Relaxed crystal structures

Cs3AcF6 (P21/c), relaxed in r2SCAN:
{"group": "P2_1/c", "cell": {"a": 7.105, "b": 7.382, "c": 12.154, "beta": 124.32}, "sites": [["Cs", "2a", 0, 0, 0], ["Cs", "4e", 0.2249, 0.0493, 0.7442], ["Ac", "2d", 0.5, 0, 0.5], ["F", "4e", 0.1765, 0.1776, 0.4503], ["F", "4e", 0.2491, 0.7395, 0.4227], ["F", "4e", 0.3983, 0.0658, 0.278]]}

Cs3LaF6 (C2/m), relaxed in r2SCAN:
{"group": "C2/m", "cell": {"a": 12.144, "b": 7.038, "c": 7.233, "beta": 124.04}, "sites": [["Cs", "2a", 0, 0, 0], ["Cs", "4i", 0.246, 0, 0.7274], ["La", "2d", 0, 0.5, 0.5], ["F", "4i", 0.2878, 0, 0.1717], ["F", "8j", 0.07, 0.2704, 0.3553]]}

Cs3LaF6 (P21/c), relaxed in r2SCAN:
{"group": "P2_1/c", "cell": {"a": 7.037, "b": 7.276, "c": 12.083, "beta": 124.73}, "sites": [["Cs", "2a", 0, 0, 0], ["Cs", "4e", 0.2283, 0.0455, 0.7451], ["La", "2d", 0.5, 0, 0.5], ["F", "4e", 0.1881, 0.1774, 0.4544], ["F", "4e", 0.2534, 0.7453, 0.4262], ["F", "4e", 0.3935, 0.0605, 0.2822]]}

K3ErF6 (P21/c), relaxed in r2SCAN:
{"group": "P2_1/c", "cell": {"a": 6.261, "b": 6.538, "c": 10.794, "beta": 124.4}, "sites": [["K", "2a", 0, 0, 0], ["K", "4e", 0.2237, 0.0556, 0.744], ["Er", "2d", 0.5, 0, 0.5], ["F", "4e", 0.1741, 0.1797, 0.4496], ["F", "4e", 0.2525, 0.7348, 0.4241], ["F", "4e", 0.3961, 0.0613, 0.2769]]}

Na3LuF6 (R3), relaxed in r2SCAN0:
{"group": "R3", "cell": {"a": 5.679, "c": 14.978}, "sites": [["Na", "3a", 0, 0, 0], ["Na", "3a", 0, 0, 0.2098], ["Na", "3a", 0, 0, 0.4965], ["Lu", "3a", 0, 0, 0.7058], ["F", "9b", 0.0395, 0.347, 0.7723], ["F", "9b", 0.0519, 0.6748, 0.2788]]}

Cs3ScF6 (P4/mnc), relaxed in r2SCAN:
{"group": "P4/mnc", "cell": {"a": 6.689, "c": 9.823}, "sites": [["Cs", "2a", 0, 0, 0], ["Cs", "4d", 0, 0.5, 0.25], ["Sc", "2b", 0, 0, 0.5], ["F", "4e", 0, 0, 0.2933], ["F", "8h", 0.2305, 0.3633, 0]]}
